Relaxed structures from a DFT study of the bcc Mo(110) / one sheet of 2H-MoS2 / bcc Mo(110) junction

They can include metastable forms and reference structures, such as a clean host or a free molecule. Learned potentials proposed many of the starting structures, and made any amorphous part.

The stack (Mo65S10), relaxed in r2SCAN+rVV10 under constraints:
75
Lattice="5.4705 0 0 -2.7353 7.8166 0 0 0 39" pbc="T T F"
Mo 0.912 1.303 6.5
Mo 3.647 1.303 6.5
Mo 0 3.908 6.5
Mo 2.735 3.908 6.5
Mo -0.912 6.514 6.5
Mo 1.824 6.514 6.5
Mo 0 0 8.704
Mo 2.735 0 8.704
Mo -0.912 2.606 8.704
Mo 1.824 2.606 8.704
Mo -1.823 5.211 8.704
Mo 0.912 5.211 8.704
Mo 0.913 1.306 10.913
Mo 3.648 1.304 10.907
Mo 0.003 3.907 10.913
Mo 2.738 3.908 10.918
Mo -0.91 6.515 10.911
Mo 1.823 6.516 10.906
Mo 0.012 0.011 13.107
Mo -0.899 2.614 13.125
Mo 1.82 2.597 13.14
Mo 0.907 5.204 13.115
Mo 3.643 5.2 13.118
Mo -0.013 7.809 13.104
Mo 3.695 1.305 15.206
Mo 1.779 6.478 15.218
Mo 0.915 1.297 15.331
Mo -0.003 3.931 15.308
Mo 2.741 3.904 15.307
Mo -0.915 6.555 15.276
S 1.321 3.096 17.28
S -1.314 4.633 17.344
S -1.256 7.619 17.478
S 4.104 1.387 17.571
S 1.441 6.177 17.601
Mo 0.586 1.474 19.005
Mo 3.152 3.044 19.011
Mo 3.221 6.127 19.135
Mo 0.605 4.607 19.184
Mo 0.486 7.659 19.175
S 4.218 1.546 20.583
S -1.327 4.526 20.6
S 1.482 2.941 20.718
S -1.379 7.73 20.78
S 1.434 6.192 20.967
Mo 0.98 4.555 22.868
Mo 0.049 7.194 22.871
Mo 2.818 7.177 22.902
Mo 4.581 1.913 22.958
Mo 1.893 2.011 22.963
Mo 3.758 4.541 22.982
Mo 0.97 0.648 25.086
Mo 3.705 0.645 25.077
Mo 0.064 3.265 25.099
Mo 2.792 3.257 25.098
Mo -0.831 5.878 25.057
Mo 1.879 5.852 25.057
Mo 1.886 1.956 27.29
Mo 4.618 1.958 27.291
Mo 0.973 4.565 27.284
Mo 3.705 4.565 27.294
Mo 0.063 7.166 27.283
Mo 2.799 7.165 27.278
Mo 0.973 0.654 29.494
Mo 3.708 0.654 29.494
Mo 0.061 3.259 29.494
Mo 2.796 3.259 29.494
Mo -0.851 5.865 29.494
Mo 1.884 5.865 29.494
Mo 1.884 1.956 31.698
Mo 4.62 1.956 31.698
Mo 0.973 4.562 31.698
Mo 3.708 4.562 31.698
Mo 0.061 7.168 31.698
Mo 2.796 7.168 31.698

The stack (Mo65S10), relaxed in r2SCAN+rVV10 under constraints:
75
Lattice="5.4705 0 0 -2.7353 7.8166 0 0 0 39" pbc="T T F"
Mo 0.912 1.303 6.5
Mo 3.647 1.303 6.5
Mo 0 3.908 6.5
Mo 2.735 3.908 6.5
Mo -0.912 6.514 6.5
Mo 1.824 6.514 6.5
Mo 0 0 8.704
Mo 2.735 0 8.704
Mo -0.912 2.606 8.704
Mo 1.824 2.606 8.704
Mo -1.823 5.211 8.704
Mo 0.912 5.211 8.704
Mo 0.914 1.3 10.912
Mo 3.651 1.298 10.921
Mo 0.001 3.908 10.907
Mo 2.732 3.913 10.907
Mo -0.912 6.516 10.916
Mo 1.822 6.516 10.905
Mo 0.024 0.006 13.149
Mo 1.821 2.596 13.114
Mo 4.558 2.604 13.1
Mo -1.82 5.218 13.099
Mo 0.904 5.214 13.111
Mo -0.003 7.807 13.139
Mo 2.698 3.862 15.231
Mo 0.013 3.956 15.221
Mo 1.879 6.497 15.23
Mo 0.895 1.326 15.308
Mo 3.662 1.313 15.279
Mo -0.912 6.498 15.376
S 2.343 0.345 17.203
S -0.471 1.822 17.419
S -0.334 4.916 17.455
S 2.294 3.477 17.6
S 2.29 6.524 17.647
Mo -1.224 6.597 18.987
Mo 4.059 0.299 19.115
Mo 1.409 1.741 19.051
Mo 4.141 3.4 19.083
Mo 1.356 5.004 19.229
S -0.397 1.86 20.626
S 2.239 0.255 20.739
S 2.327 3.302 20.723
S -0.553 4.993 20.652
S 2.196 6.654 21.073
Mo 1.719 4.944 22.88
Mo 0.752 7.576 22.915
Mo -0.158 2.302 23.003
Mo 2.627 2.414 22.992
Mo -0.978 4.947 23.021
Mo -1.934 7.56 22.954
Mo 1.702 1.049 25.136
Mo 4.433 1.048 25.12
Mo 0.796 3.666 25.132
Mo 3.518 3.655 25.132
Mo -0.096 6.27 25.099
Mo 2.61 6.258 25.089
Mo -0.124 2.358 27.33
Mo 2.615 2.355 27.327
Mo -1.037 4.963 27.33
Mo 1.702 4.96 27.323
Mo -1.941 7.563 27.317
Mo 0.795 7.563 27.324
Mo 1.703 1.053 29.533
Mo 4.439 1.053 29.533
Mo 0.791 3.658 29.533
Mo 3.527 3.658 29.533
Mo -0.12 6.264 29.533
Mo 2.615 6.264 29.533
Mo -0.12 2.356 31.736
Mo 2.615 2.356 31.736
Mo -1.032 4.961 31.736
Mo 1.703 4.961 31.736
Mo -1.944 7.567 31.736
Mo 0.791 7.567 31.736

The stack (Mo65S10), relaxed in r2SCAN+rVV10 under constraints:
75
Lattice="5.4705 0 0 -2.7353 7.8166 0 0 0 39" pbc="T T F"
Mo 0.912 1.303 6.5
Mo 3.647 1.303 6.5
Mo 0 3.908 6.5
Mo 2.735 3.908 6.5
Mo -0.912 6.514 6.5
Mo 1.824 6.514 6.5
Mo 0 0 8.704
Mo 2.735 0 8.704
Mo -0.912 2.606 8.704
Mo 1.824 2.606 8.704
Mo -1.823 5.211 8.704
Mo 0.912 5.211 8.704
Mo 0.915 1.3 10.921
Mo 3.649 1.3 10.913
Mo 0 3.909 10.907
Mo 2.736 3.909 10.908
Mo -0.913 6.517 10.904
Mo 1.824 6.516 10.913
Mo 2.756 0.01 13.14
Mo 1.822 2.597 13.117
Mo 4.548 2.597 13.114
Mo 0.916 5.222 13.098
Mo 3.638 5.206 13.102
Mo 2.735 7.81 13.142
Mo -0.048 3.863 15.217
Mo 2.736 3.959 15.241
Mo -0.864 6.516 15.22
Mo 0.915 1.306 15.282
Mo 3.638 1.318 15.336
Mo 1.834 6.505 15.328
S 5.01 0.351 17.295
S 2.288 1.85 17.448
S 2.298 4.947 17.477
S -0.422 3.461 17.565
S -0.462 6.577 17.601
Mo 1.262 0.338 19.115
Mo 4.172 1.832 19.115
Mo 1.398 3.394 19.115
Mo -1.409 4.99 19.115
Mo 1.455 6.642 19.115
S -0.462 6.577 20.628
S -0.422 3.46 20.665
S 2.289 1.85 20.781
S 2.298 4.947 20.753
S 5.01 0.351 20.935
Mo 0.915 1.306 22.948
Mo 3.638 1.318 22.894
Mo 1.834 6.505 22.902
Mo -0.049 3.863 23.013
Mo 2.735 3.959 22.988
Mo -0.865 6.516 23.009
Mo 2.756 0.01 25.09
Mo 1.822 2.597 25.113
Mo 4.547 2.597 25.116
Mo 0.915 5.222 25.131
Mo 3.638 5.205 25.128
Mo 2.734 7.81 25.088
Mo 0.915 1.3 27.309
Mo 3.649 1.3 27.317
Mo -0.001 3.909 27.323
Mo 2.735 3.909 27.322
Mo -0.913 6.517 27.326
Mo 1.823 6.515 27.317
Mo 2.735 0 29.526
Mo 5.47 0 29.526
Mo 1.823 2.605 29.526
Mo 4.558 2.605 29.526
Mo 0.911 5.211 29.526
Mo 3.646 5.211 29.526
Mo 0.911 1.303 31.73
Mo 3.646 1.303 31.73
Mo -0.001 3.908 31.73
Mo 2.735 3.908 31.73
Mo -0.912 6.514 31.73
Mo 1.823 6.514 31.73

One of the parted halves (Mo35S10), relaxed in r2SCAN+rVV10 with the first 12 atoms held:
45
Lattice="5.4705 0 0 -2.7353 7.8166 0 0 0 39" pbc="T T F"
Mo 0.912 1.303 6.5
Mo 3.647 1.303 6.5
Mo 0 3.908 6.5
Mo 2.735 3.908 6.5
Mo -0.912 6.514 6.5
Mo 1.824 6.514 6.5
Mo 0 0 8.704
Mo 2.735 0 8.704
Mo -0.912 2.606 8.704
Mo 1.824 2.606 8.704
Mo -1.823 5.211 8.704
Mo 0.912 5.211 8.704
Mo 0.915 1.3 10.914
Mo 3.65 1.303 10.92
Mo 0 3.91 10.909
Mo 2.735 3.906 10.908
Mo -0.912 6.515 10.911
Mo 1.821 6.517 10.907
Mo 0.019 0.014 13.127
Mo 1.811 2.602 13.118
Mo 4.556 2.595 13.124
Mo -1.816 5.223 13.105
Mo 0.907 5.205 13.096
Mo -0.004 7.808 13.149
Mo 2.691 3.855 15.23
Mo 0.001 3.972 15.248
Mo 1.878 6.506 15.204
Mo 0.887 1.313 15.338
Mo 3.634 1.301 15.277
Mo -0.894 6.517 15.314
S 2.295 0.355 17.344
S -0.418 1.855 17.486
S -0.37 4.898 17.514
S 2.359 3.467 17.606
S 2.272 6.514 17.575
Mo 4.14 0.287 19.121
Mo 1.418 1.869 19.134
Mo -1.324 6.549 19.07
Mo 4.16 3.396 19.176
Mo 1.407 4.988 19.19
S 2.321 0.28 20.648
S -0.395 1.826 20.703
S 2.327 3.403 20.734
S -0.437 5.008 20.701
S 2.36 6.578 20.689

One of the parted halves (Mo30), relaxed in r2SCAN+rVV10 with the first 12 atoms held:
30
Lattice="5.4705 0 0 -2.7353 7.8166 0 0 0 39" pbc="T T F"
Mo 1.703 1.053 29.533
Mo 4.439 1.053 29.533
Mo 0.791 3.658 29.533
Mo 3.527 3.658 29.533
Mo -0.12 6.264 29.533
Mo 2.615 6.264 29.533
Mo -0.12 2.356 31.736
Mo 2.615 2.356 31.736
Mo -1.032 4.961 31.736
Mo 1.703 4.961 31.736
Mo -1.944 7.567 31.736
Mo 0.791 7.567 31.736
Mo -0.12 2.356 23.009
Mo 2.615 2.356 23.009
Mo -1.032 4.962 23.009
Mo 1.703 4.962 23.009
Mo -1.943 7.567 23.01
Mo 0.792 7.567 23.008
Mo 1.704 1.053 25.103
Mo 4.439 1.053 25.103
Mo 0.792 3.659 25.103
Mo 3.527 3.659 25.103
Mo -0.12 6.264 25.103
Mo 2.615 6.264 25.103
Mo -0.12 2.356 27.324
Mo 2.615 2.356 27.324
Mo -1.032 4.961 27.324
Mo 1.703 4.961 27.324
Mo -1.944 7.567 27.324
Mo 0.792 7.567 27.324
